Relaxed structures: amorphous Ge40Te38.4Se21.6

A learned potential made each cell by melting and quenching, and set its density. DFT then relaxed only the atoms.

A cell of the glass (Ge32Se17Te31), relaxed in r2SCAN-D3:
80
Lattice="13.6394 0 0 0 13.6394 0 0 0 13.6394" pbc="T T T"
Te 10.768 2.173 0.135
Ge 2.893 10.731 0.219
Te 7.537 4.837 0.342
Ge 11.266 4.944 0.415
Se 3.745 6.394 0.394
Ge 4.976 4.384 0.494
Ge 10.263 9.465 0.463
Te 12.642 8.421 0.563
Se 10.194 11.837 0.969
Te 0.325 4.666 1.059
Ge 6.436 7.745 1.15
Ge 2.951 1.787 1.406
Te 6.989 0.582 1.454
Te 0.379 1.922 1.624
Se 6.11 10.351 1.863
Te 9.135 7.95 2.274
Te 3.578 13.062 2.332
Ge 13.408 10.663 2.52
Te 4.387 3.453 2.896
Ge 3.203 6.065 2.868
Ge 7.972 10.077 3.408
Ge 9.856 11.687 3.356
Te 5.802 6.634 3.644
Te 10.614 3.817 3.694
Te 1.444 8.867 3.74
Te 1.288 12.993 3.926
Se 11.6 10.398 4.245
Te 11.771 1.449 4.509
Te 7.513 1.539 4.748
Ge 9.609 -0.001 4.94
Ge 4.918 8.886 4.907
Te 0.88 4.383 5.289
Ge 2.368 10.842 5.335
Se 7.272 9.481 5.544
Ge 11.961 4.835 5.69
Se 11.807 7.159 6.038
Ge 0.867 6.972 6.396
Te 4.608 3.184 6.564
Se 0.272 10.849 6.859
Se 9.817 12.428 6.977
Te 3.97 7.553 7.093
Ge 6.652 1.422 7.229
Te 6.027 12.506 7.223
Te 7.861 6.001 7.425
Te 0.113 13.485 7.376
Ge 3.279 13.095 7.656
Se 11.213 3.955 7.776
Ge 5.341 5.485 7.83
Ge 11.103 0.559 8.077
Ge 0.567 3.289 8.108
Ge 11.754 6.299 8.647
Ge 1.109 9.269 8.635
Se 8.225 9.686 8.711
Ge 3.071 3.006 8.801
Se 0.655 5.736 8.834
Te 8.374 2.16 9.086
Ge 7.359 11.852 9.542
Te 2.772 11.217 9.58
Se 3.764 0.899 9.652
Te 8.504 5.83 10.052
Se 12.764 9.758 10.085
Te 4.479 4.815 10.202
Ge 0.247 13.204 10.449
Ge 8.001 8.361 10.631
Ge 5.24 10.835 10.615
Te 11.162 13.21 10.646
Ge 11.257 2.413 11.026
Te 0.344 2.388 11.099
Te 7.298 1.018 11.369
Se 11.713 5.364 11.609
Te 5.582 8.399 11.553
Ge 0.509 5.123 11.789
Se 9.616 9.71 11.836
Se 2.239 8.799 12.155
Ge 0.14 9.787 12.21
Se 4.648 12.156 12.58
Te 3.907 2.505 12.702
Te 0.582 12.198 13.212
Ge 8.15 2.27 13.486
Ge 7.094 11.836 13.557

A cell of the glass (Ge31Se17Te30), relaxed in r2SCAN-D3:
78
Lattice="13.5249 0 0 0 13.5249 0 0 0 13.5249" pbc="T T T"
Ge 3.54 3.21 0.182
Ge 7.427 5.405 0.261
Se 1.533 4.497 0.446
Te 2.725 0.782 0.605
Te 0.974 10.112 0.566
Ge 9.219 0.556 1.201
Ge 12.038 10.78 1.197
Te 9.477 3.887 1.392
Te 5.644 3.707 1.699
Te 8.114 11.587 1.7
Te 11.873 13.422 1.715
Te 7.278 7.46 2.107
Ge 5.738 12.948 2.126
Te 4.331 10.566 2.216
Ge 5.461 5.976 3.156
Te 3.156 7.182 3.156
Te 11.187 9.341 3.258
Se 8.392 1.291 3.533
Te 12.892 5.242 3.642
Ge 0.309 8.738 3.728
Te 0.836 11.473 3.787
Te 9.499 4.771 4.016
Se 2.971 3.131 4.103
Ge 8.491 12.416 4.319
Ge 1.913 5.205 4.364
Ge 11.897 12.576 4.35
Ge 5.261 10.645 4.569
Se 5.922 12.908 4.774
Te 13.288 1.345 5.044
Ge 9.887 2.344 5.276
Te 7.298 9.163 5.285
Se 5.952 5.283 5.356
Se 10.137 7.512 5.754
Ge 2.166 12.72 5.831
Ge 12.2 6.393 5.868
Ge 4.308 3.634 6.156
Ge 11.216 9.717 6.342
Te 3.44 10.151 6.395
Te 0.108 8.472 6.541
Se 2.348 5.58 6.855
Te 7.838 2.786 7.189
Ge 13.337 0.784 7.55
Te 11.736 4.504 7.557
Ge 7.404 10.279 7.64
Se 8.805 12.228 7.647
Se 0.644 12.121 7.73
Ge 0.738 4.311 8.149
Ge 5.086 10.955 8.246
Te 4.957 0.075 8.393
Ge 7.589 0.585 8.496
Se 1.588 2.109 8.506
Se 11.281 1.249 8.71
Te 8.548 6.273 8.714
Te 5.77 6.546 8.831
Ge 8.638 8.81 9.239
Te 11.05 9.712 9.387
Te 3.996 10.002 10.413
Te 0.606 5.513 10.525
Ge 3.42 5.868 10.557
Ge 8.018 0.929 10.933
Ge 11.773 0.711 10.989
Ge 10.687 4.484 11.004
Ge 5.685 8.068 10.99
Ge 4.212 12.998 11.02
Te 4.255 3.411 11.188
Te 8.126 3.447 11.44
Se 0.069 12.871 11.445
Ge 1.992 1.001 11.497
Se 7.769 9.061 11.474
Te 0.523 9.108 11.557
Ge 11.535 8.35 11.742
Se 9.82 13.044 11.68
Ge 0.786 3.273 11.985
Se 6.17 0.168 12.276
Se 11.909 2.69 12.42
Te 4.162 7.111 12.85
Te 10.7 6.162 13.152
Se 10.473 9.975 13.153

A cell of the glass (Ge32Se17Te30), relaxed in r2SCAN-D3:
79
Lattice="13.5724 0 0 0 13.5724 0 0 0 13.5724" pbc="T T T"
Ge 4.25 2.911 0.043
Se 11.32 7.387 0.045
Ge 0.937 10.953 0.035
Te 9.16 1.718 0.123
Te 1.135 5.192 0.128
Te 5.769 0.582 0.16
Te 8.47 10.062 0.316
Te 11.849 11.525 0.398
Se 4.51 10.386 0.575
Te 13.436 1.244 0.682
Te 5.202 6.946 0.822
Ge 8.899 4.161 0.977
Ge 1.939 2.976 1.303
Ge 7.919 7.653 1.444
Ge 11.774 9.201 1.533
Te 0.918 8.824 1.815
Ge 6.611 11.112 1.884
Te 11.132 4.278 2.405
Ge 10.448 1.548 2.454
Te 7.035 4.415 2.81
Te 1.845 13.386 2.779
Ge 12.404 12.814 3.225
Se 10.648 8.392 3.478
Se 6.844 9.035 3.47
Se 1.814 3.83 3.602
Se 6.146 0.975 3.657
Ge 8.208 2.161 3.692
Se 9.353 12.24 3.853
Ge 1.464 9.953 4.116
Ge 8.975 9.934 4.252
Te 3.36 11.656 4.463
Ge 1.429 1.781 4.642
Ge 6.768 12.385 4.576
Se 12.906 10.763 4.892
Te 12.529 1.226 5.226
Se 2.249 7.971 5.153
Ge 7.823 5.2 5.887
Te 9.049 2.48 6.276
Te 5.347 4.21 6.296
Ge 7.161 7.71 6.498
Ge 0.21 12.53 6.512
Te 8.925 9.66 6.8
Te 2.707 1.542 6.92
Se 12.848 3.903 7.038
Se 12.391 7.738 6.994
Ge 6.612 2.162 7.248
Ge 1.125 8.203 7.208
Te 6.214 13.171 7.182
Te 4.924 8.616 7.813
Te 11.442 12.347 7.928
Se 1.526 10.359 8.164
Ge 13.121 5.886 8.294
Ge 0.645 2.417 8.354
Te 8.263 6.186 8.588
Se 1.833 6.474 8.639
Ge 9.127 0.699 9.053
Ge 12.663 0.671 9.251
Ge 6.705 10.666 9.497
Ge 6.083 7.181 9.618
Te 7.014 2.397 9.913
Ge 0.03 10.576 10.032
Se 11.369 9.786 10.13
Se 4.721 12.086 10.443
Te 10.914 2.068 10.515
Te 11.867 5.624 10.545
Te 1.086 3.615 10.736
Te 4.509 5.485 10.693
Te 0.741 12.901 10.873
Te 8.607 12.301 11.039
Ge 6.406 0.085 11.174
Te 3.217 1.924 11.349
Se 6.899 8.749 11.268
Ge 12.236 8.021 11.521
Se 0.914 9.007 11.745
Ge 4.524 8.559 12.32
Te 8.568 5.646 12.447
Ge 5.969 4.864 12.826
Ge 3.694 12.374 12.863
Ge 12.398 3.712 13.539

A cell of the glass (Ge31Se17Te30), relaxed in r2SCAN-D3:
78
Lattice="13.5249 0 0 0 13.5249 0 0 0 13.5249" pbc="T T T"
Te 3.571 3.159 0.144
Ge 8.914 9.827 0.471
Ge 0.104 1.611 0.645
Te 8.56 2.929 0.638
Se 1.858 0.052 0.782
Se 0.633 5.805 0.777
Te 6.51 9.064 1.061
Se 8.835 12.221 1.087
Ge 11.756 0.37 1.534
Ge 0.428 3.689 1.944
Te 9.496 6.3 1.939
Te 5.385 13.445 2.115
Ge 10.42 8.662 2.17
Te 12.965 8.974 2.223
Te 2.779 10.43 2.275
Ge 6.831 6.684 2.356
Ge 10.268 2.063 2.461
Ge 3.83 4.363 2.49
Ge 6.998 2.06 2.558
Te 3.408 6.981 2.644
Ge 1.33 12.545 2.849
Se 12.518 12.564 3.362
Te 11.811 3.961 3.545
Se 2.024 3.346 3.693
Se 5.754 3.684 3.758
Se 8.696 1.383 4.112
Te 6.348 11.904 4.201
Te 9.711 9.763 4.476
Ge 3.858 11.125 4.558
Se 6.862 7.455 4.793
Ge 4.549 7.296 4.988
Ge 13.152 2.024 5.104
Te 2.458 13.249 5.087
Te 12.892 6.703 5.389
Te 10.996 0.848 6.164
Se 9.493 4.659 6.18
Ge 11.455 8.837 6.215
Te 3.451 9.277 6.3
Te 3.823 5.25 6.508
Te 13.079 10.744 6.869
Se 7.275 1.647 7.069
Ge 1.251 5.697 7.06
Ge 9.422 2.63 7.36
Te 0.082 3.354 7.431
Ge 11.402 5.547 7.525
Se 9.045 11.429 7.873
Te 10.107 8.083 8.273
Se 5.597 12.282 8.508
Te 6.158 7.914 8.623
Ge 7.721 13.398 8.616
Ge 11.341 11.425 8.667
Se 12.077 0.045 9.344
Ge 7.622 5.599 9.345
Te 0.803 7.006 9.31
Ge 4.117 6.231 9.36
Te 9.656 3.083 9.925
Te 1.734 10.804 9.858
Se 5.548 4.202 10.022
Ge 4.61 13.05 10.543
Te 2.567 1.143 10.556
Te 0.786 4.56 10.619
Ge 11.204 9.785 10.632
Ge 8.901 0.606 10.732
Ge 0.395 13.051 10.863
Ge 6.504 8.475 11.31
Te 8.68 10.37 11.319
Se 7.937 6.472 11.741
Te 3.731 10.885 11.754
Te 6.406 0.972 11.913
Se 12.901 1.85 11.969
Te 11.83 7.625 11.967
Se 3.928 6.906 12.254
Ge 5.867 5.061 12.397
Ge 2.293 5.202 12.65
Te 12.557 11.302 12.6
Ge 10.567 13.144 12.977
Ge 0.37 8.804 13.229
Ge 6.561 12.157 13.452

A cell of the glass (Ge32Se17Te31), relaxed in r2SCAN-D3:
80
Lattice="13.6394 0 0 0 13.6394 0 0 0 13.6394" pbc="T T T"
Se 5.694 7.488 0.137
Ge 1.278 1.412 0.302
Ge 3.444 6.219 0.432
Ge 12.57 12.969 0.362
Ge 6.019 10.685 0.557
Se 6.972 12.989 0.991
Ge 9.325 8.081 1.089
Se 1.656 3.596 1.155
Te 12.032 8.594 1.31
Te 5.398 2.939 1.462
Se 10.635 12.659 1.691
Ge 7.96 3.433 1.777
Te 3.773 11.484 1.794
Te 0.727 13.337 2.177
Se 11.529 4.618 2.314
Ge 2.776 8.974 2.316
Ge 11.076 1.533 2.626
Ge 0.099 3.919 2.932
Ge 6.544 10.025 2.986
Ge 12.138 6.781 3.237
Se 8.74 1.725 3.287
Te 8.139 5.695 3.28
Te 9.124 9.743 3.358
Ge 5.435 5.578 3.516
Te 1.019 6.242 3.739
Te 4.871 8.228 4.022
Te 1.086 9.716 4.312
Te 6.334 12.004 4.692
Se 12.1 0.776 4.937
Ge 0.13 2.515 4.989
Ge 8.869 7.74 5.16
Te 2.647 2.032 5.26
Se 11.309 7.323 5.377
Te 2.064 11.984 5.481
Te 6.859 1.292 6.328
Ge 2.612 4.553 6.376
Te 5.299 5.408 6.382
Ge 10.154 1.34 6.673
Te 13.061 4.201 6.895
Te 9.903 12.227 6.899
Te 9.212 4.756 6.988
Ge 6.696 10.835 6.958
Ge 6.886 3.639 7.496
Te 8.417 8.947 7.587
Se 4.83 9.522 7.634
Ge 3.102 11.104 7.7
Ge 6.41 13.047 8.153
Te 1.652 7.286 8.331
Te 0.394 0.451 8.805
Se 2.989 3.731 8.753
Ge 0.704 3.049 8.911
Te 3.892 13.349 8.858
Te 1.28 9.84 9.143
Te 11.339 1.271 9.372
Ge 10.105 12.491 9.445
Te 10.083 4.965 9.621
Se 6.415 3.332 9.837
Se 5.479 7.104 10.068
Te 11.545 8.331 10.154
Ge 8.759 2.559 10.308
Te 7.715 13.16 10.408
Ge 2.316 5.774 10.531
Ge 9.066 7.236 10.865
Te 0.073 4.396 11.097
Ge 10.78 10.643 11.182
Te 4.755 10.941 11.434
Ge 6.188 5.405 11.75
Ge 4.596 8.376 11.841
Se 3.822 4.534 12.132
Se 2.272 7.746 12.331
Te 13.097 11.043 12.357
Ge 12.255 6.855 12.53
Se 3.142 0.67 12.643
Te 8.694 10.024 12.712
Se 10.025 5.849 12.763
Se 12.758 1.428 12.864
Ge 2.599 11.819 12.944
Te 8.918 2.235 13.048
Ge 6.082 1.245 13.12
Ge 9.056 12.863 13.308

A cell of the glass (Ge31Se17Te30), relaxed in r2SCAN-D3:
78
Lattice="13.5249 0 0 0 13.5249 0 0 0 13.5249" pbc="T T T"
Se 6.859 13.471 0.024
Te 11.342 9.766 0.376
Ge 6.847 7.051 0.781
Ge 6.805 2.158 0.892
Te 1.896 5.748 1.022
Ge 5.031 12.393 1.306
Se 4.635 2.736 1.648
Te 12.709 5.839 1.583
Ge 4.996 8.464 1.691
Te 1.653 11.211 1.658
Ge 1.008 0.225 1.916
Te 12.204 1.117 2.609
Ge 11.631 8.286 2.567
Se 7.734 5.966 2.767
Ge 4.56 0.72 2.868
Ge 3.151 7.099 2.9
Te 9.351 11.539 2.862
Te 8.352 2.221 2.975
Te 8.738 8.35 3.079
Te 5.518 10.557 3.148
Ge 13.484 9.858 3.488
Se 2.377 0.806 3.784
Ge 11.295 12.753 4.138
Ge 6.538 1.008 4.435
Ge 12.81 5.77 4.4
Se 0.597 3.695 4.548
Se 10.645 4.545 4.605
Te 1.96 8.636 4.627
Te 4.342 5.492 4.679
Ge 8.101 12.592 4.924
Se 12.937 11.441 5.246
Se 9.985 0.351 5.794
Ge 8.808 8.402 5.771
Ge 2.245 4.581 5.928
Se 4.206 12.548 6.168
Ge 10.064 5.527 6.645
Te 7.577 6.287 6.591
Te 6.533 2.274 6.667
Te 11.201 7.951 6.723
Te 7.793 10.632 6.807
Te 4.855 8.516 7.113
Se 1.027 6.186 7.364
Te 2.391 2.412 7.508
Se 1.542 10.212 7.791
Ge 3.877 10.851 7.771
Ge 4.665 0.722 7.908
Ge 10.288 11.527 7.901
Ge 2.467 8.014 8.04
Te 9.965 3.662 8.625
Ge 13.052 4.599 9.079
Te 8.586 13.111 9.401
Se 12.58 0.558 9.659
Te 4.532 5.544 9.721
Ge 2.934 3.463 9.901
Te 10.665 9.701 9.875
Te 4.809 11.635 10.069
Te 6.66 2.794 10.349
Te 7.786 7.003 10.313
Ge 9.88 5.489 10.528
Te 2.689 7.42 10.533
Ge 10.413 1.365 10.555
Se 12.082 6.366 10.553
Se 0.957 4.015 11.001
Ge 5.42 9.146 10.996
Te 4.279 1.74 11.322
Te 0.635 10.917 11.253
Ge 9.427 11.421 11.258
Ge 13.086 13.197 11.793
Ge 7.23 3.859 12.666
Se 9.545 4.429 12.7
Ge 8.727 7.838 12.741
Te 7.505 10.274 12.689
Te 10.665 13.213 12.925
Ge 3.325 11.769 12.967
Te 1.159 1.402 13.113
Se 5.5 5.431 13.207
Se 3.892 9.312 13.177
Ge 0.408 9.403 13.441
